Relaxed structures: P3121 BaZnO2(01-12) on C2/c Ba2ZnO3(010)

1 cell of BaZnO2(01-12) on 1 of Ba2ZnO3(010), with [2-1-10] along [100]; the film is strained by +4.8% and −2.7% in the plane and −0.8% along its normal. The learned potential PET-MAD placed the film on the substrate, for up to three pairs of terminations. DFT then relaxed up to 6 Å on each side of the interface, with the rest of the substrate held and the rest of the film rigid, and the same atoms of each slab alone.

The interface (53 Ba, 90 O and 37 Zn atoms), relaxed in r2SCAN+rVV10:
180
Lattice="5.8028 0 0 0.759 12.5339 0 0 0 56" pbc="T T F"
Ba 4.804 8.129 7.149
Ba 2.134 10.672 7.147
O 1.474 7.99 7.467
O 5.465 10.808 7.467
Ba 4.388 0.98 8.106
Ba 1.785 5.284 8.107
O 1.618 0.32 8.311
O 4.557 5.946 8.311
O 5.987 3.131 8.547
O 3.471 9.397 9.273
Zn 1.495 1.993 9.36
O 3.088 3.132 9.391
Zn 4.681 4.274 9.358
Zn 1.825 8.302 9.371
Zn 5.116 10.499 9.372
O 1.907 6.648 10.418
O 5.025 12.152 10.42
O 0.571 9.403 10.483
Ba 4.738 7.176 10.611
Ba 2.203 11.625 10.611
O 1.235 1.633 11.339
O 4.941 4.633 11.338
Ba 4.396 1.945 11.665
Ba 1.786 4.323 11.666
Ba 1.842 8.181 12.73
Ba 5.099 10.62 12.73
O 4.442 7.933 13.117
O 2.5 10.868 13.117
O 4.507 0.431 13.937
Ba 1.459 0.943 13.879
Ba 4.723 5.324 13.879
O 1.676 5.836 13.937
O 3.091 3.134 13.979
Zn 4.733 8.314 15.033
O 0.569 9.4 15.023
Zn 2.209 10.487 15.033
Zn 4.353 2.047 15.078
O 0.19 3.134 15.088
Zn 1.829 4.22 15.078
O 3.471 9.4 16.132
O 4.886 6.698 16.174
Ba 1.839 7.21 16.232
Ba 5.103 11.591 16.232
O 2.055 12.103 16.174
O 4.062 1.666 16.994
O 2.12 4.601 16.994
Ba 1.462 1.914 17.381
Ba 4.72 4.353 17.381
Ba 4.743 8.181 18.394
Ba 2.198 10.62 18.394
O 1.54 7.933 18.781
O 5.401 10.868 18.781
Ba 4.361 0.943 19.543
Ba 1.822 5.324 19.543
O 1.605 0.431 19.601
O 0.19 3.134 19.643
O 4.577 5.836 19.601
Zn 1.452 2.047 20.742
Zn 4.731 4.22 20.742
Zn 1.831 8.314 20.697
O 3.471 9.4 20.687
Zn 5.11 10.487 20.697
O 3.091 3.134 20.753
O 1.985 6.698 21.838
O 0.569 9.4 21.796
O 4.957 12.103 21.838
Ba 4.74 7.21 21.896
Ba 2.201 11.591 21.896
O 1.161 1.666 22.658
O 5.022 4.601 22.658
Ba 4.364 1.914 23.045
Ba 1.818 4.353 23.045
Ba 5.077 10.6 24.139
Ba 1.842 8.203 24.155
O 4.46 7.941 24.461
O 2.457 10.884 24.498
Ba 1.51 0.843 25.227
Ba 4.705 5.431 25.188
O 3.081 3.116 25.293
O 1.666 5.793 25.297
O 4.435 0.415 25.428
Zn 4.464 2.128 26.177
Zn 1.884 4.232 26.441
Zn 4.721 8.32 26.448
O 6.276 9.533 26.367
Zn 2.153 10.529 26.504
O 5.988 3.083 26.673
O 4.932 6.663 27.424
O 3.384 9.341 27.413
O 2.291 12.233 27.538
Ba 1.801 7.205 27.776
Ba 4.985 11.354 27.861
O 2.288 4.456 28.304
Ba 5.015 4.551 28.668
Ba 1.491 1.897 28.767
O 3.865 2.101 29.714
O 1.589 6.954 30.287
O 4.876 10.758 30.407
Ba 3.368 8.671 30.989
O 6.037 4.064 31.136
Ba 2.76 4.559 31.144
Zn 5.132 2.323 31.192
Zn 6.461 11.235 31.173
O 0.315 0.622 31.37
Ba 2.868 0.21 31.467
Zn 6.162 6.287 31.497
O 4.411 6.544 32.097
O 1.811 10.383 32.363
O 3.897 2.515 32.753
O 1.519 6.165 33.238
Zn 3.304 6.739 33.732
Ba 5.686 4.264 33.937
Ba 6.209 8.42 34.029
Zn 2.948 10.517 34.011
O 3.824 12.259 34.025
Ba 5.702 0.202 34.063
O 3.594 8.719 34.068
Zn 3.035 1.838 34.289
O 1.291 2.213 34.91
O 4.169 5.998 35.291
O 1.593 10.729 35.535
O 4.216 1.911 35.888
Zn 0.175 2.387 36.53
O 0.607 7.924 36.671
Ba 3.263 8.332 36.728
Ba 3.375 12.463 36.745
Ba 3.002 4.112 36.801
Zn 5.533 6.19 36.767
O 0.402 4.39 36.865
Zn 0.64 9.998 37.02
O 4.705 10.397 37.676
O 1.005 1.63 38.076
O 4.23 6.364 38.31
O 1.809 10.079 38.663
Zn 3.571 10.555 39.305
O 3.244 3.559 39.446
Zn 2.367 1.824 39.543
Ba 5.9 3.966 39.504
Ba 6.012 8.098 39.521
O 3.039 0.024 39.64
Ba 6.398 12.28 39.577
Zn 3.277 5.632 39.795
O 1.539 6.032 40.452
O 4.401 9.798 40.852
O 1.064 1.998 41.086
O 4.446 5.713 41.439
Zn 0.405 6.189 42.081
O 0.837 11.727 42.222
Ba 2.846 3.732 42.296
Zn 5.763 9.992 42.318
Ba 3.493 12.134 42.279
Ba 3.232 7.914 42.352
O 0.633 8.192 42.416
Zn 0.112 1.266 42.571
O 4.176 1.666 43.228
O 1.235 5.432 43.627
O 4.455 10.148 43.825
O 1.281 1.342 44.18
Zn 3.012 1.799 44.889
Ba 5.82 3.549 44.898
O 3.457 7.368 45.014
Ba 6.179 11.853 45.039
O 3.213 3.819 45.136
Zn 2.599 5.649 45.116
Ba 6.15 7.827 45.083
Zn 3.514 9.454 45.347
O 1.75 9.891 45.814
O 3.683 1.11 46.544
O 1.381 5.775 46.759
O 4.762 9.568 46.931
Zn 5.432 1.325 47.474
O 0.193 3.086 47.489
Zn 0.688 10.048 47.628
Ba 2.868 3.483 47.737
O 0.901 12.122 47.708
Zn 5.778 5.114 47.755
Ba 3.126 7.589 47.948
Ba 3.373 11.486 48.156
O 4.208 5.399 48.55
O 1.989 9.554 48.845

The strained slab of P3121 BaZnO2(01-12) alone (21 Ba, 42 O and 21 Zn atoms), relaxed in r2SCAN+rVV10:
84
Lattice="5.8028 0 0 0.759 12.5339 0 0 0 32" pbc="T T F"
O 1.792 6.679 6.732
O 4.543 10.721 7.028
Ba 3.03 4.666 7.496
Ba 3.218 8.581 7.499
Zn 6.169 11.056 7.713
Ba 2.659 0.221 7.799
O 0.414 3.996 7.756
O 5.82 0.491 7.885
Zn 0.439 6.153 7.856
Zn 5.519 2.316 7.97
O 4.552 6.543 8.598
O 1.662 10.353 8.826
O 3.849 2.504 9.049
O 1.593 6.158 9.695
Zn 3.344 6.731 10.18
Ba 5.771 4.336 10.437
Ba 6.192 8.37 10.427
Zn 2.914 10.512 10.4
O 3.728 12.281 10.358
O 3.569 8.723 10.486
Ba 5.628 0.122 10.56
Zn 3.026 1.847 10.65
O 1.285 2.192 11.319
O 4.168 5.997 11.746
O 1.583 10.718 11.955
O 4.206 1.899 12.307
Zn 0.165 2.376 12.949
O 0.597 7.913 13.091
Ba 3.253 8.32 13.148
Ba 2.992 4.1 13.221
Zn 5.523 6.178 13.187
Ba 3.365 12.452 13.165
O 0.393 4.378 13.284
Zn 0.631 9.986 13.44
O 4.695 10.386 14.096
O 0.995 1.618 14.496
O 4.22 6.352 14.73
O 1.799 10.068 15.083
Zn 3.561 10.544 15.725
O 3.235 3.547 15.866
Ba 5.89 3.955 15.923
Ba 6.002 8.086 15.94
Zn 2.358 1.813 15.963
Ba 6.388 12.268 15.996
O 3.03 0.013 16.06
Zn 3.268 5.62 16.215
O 1.529 6.02 16.872
O 4.391 9.786 17.271
O 1.054 1.987 17.506
O 4.436 5.702 17.858
Zn 0.395 6.178 18.5
O 0.828 11.715 18.642
Ba 2.837 3.72 18.716
Zn 5.754 9.981 18.738
Ba 3.483 12.123 18.699
Ba 3.222 7.903 18.772
O 0.623 8.181 18.836
Zn 0.102 1.255 18.991
O 4.166 1.654 19.647
O 1.225 5.421 20.047
O 4.445 10.136 20.245
O 1.272 1.33 20.599
Zn 3.003 1.787 21.308
Ba 5.81 3.537 21.318
O 3.448 7.357 21.434
Zn 2.589 5.637 21.535
Ba 6.141 7.815 21.502
Ba 6.169 11.841 21.459
O 3.203 3.807 21.556
Zn 3.505 9.443 21.767
O 1.741 9.88 22.234
O 3.673 1.098 22.964
O 1.371 5.763 23.178
O 4.752 9.556 23.351
Zn 5.422 1.313 23.894
O 5.987 3.074 23.909
Zn 0.678 10.037 24.048
O 0.891 12.11 24.128
Ba 2.858 3.472 24.157
Zn 5.768 5.102 24.175
Ba 3.117 7.578 24.368
Ba 3.363 11.475 24.576
O 4.198 5.387 24.97
O 1.98 9.543 25.265
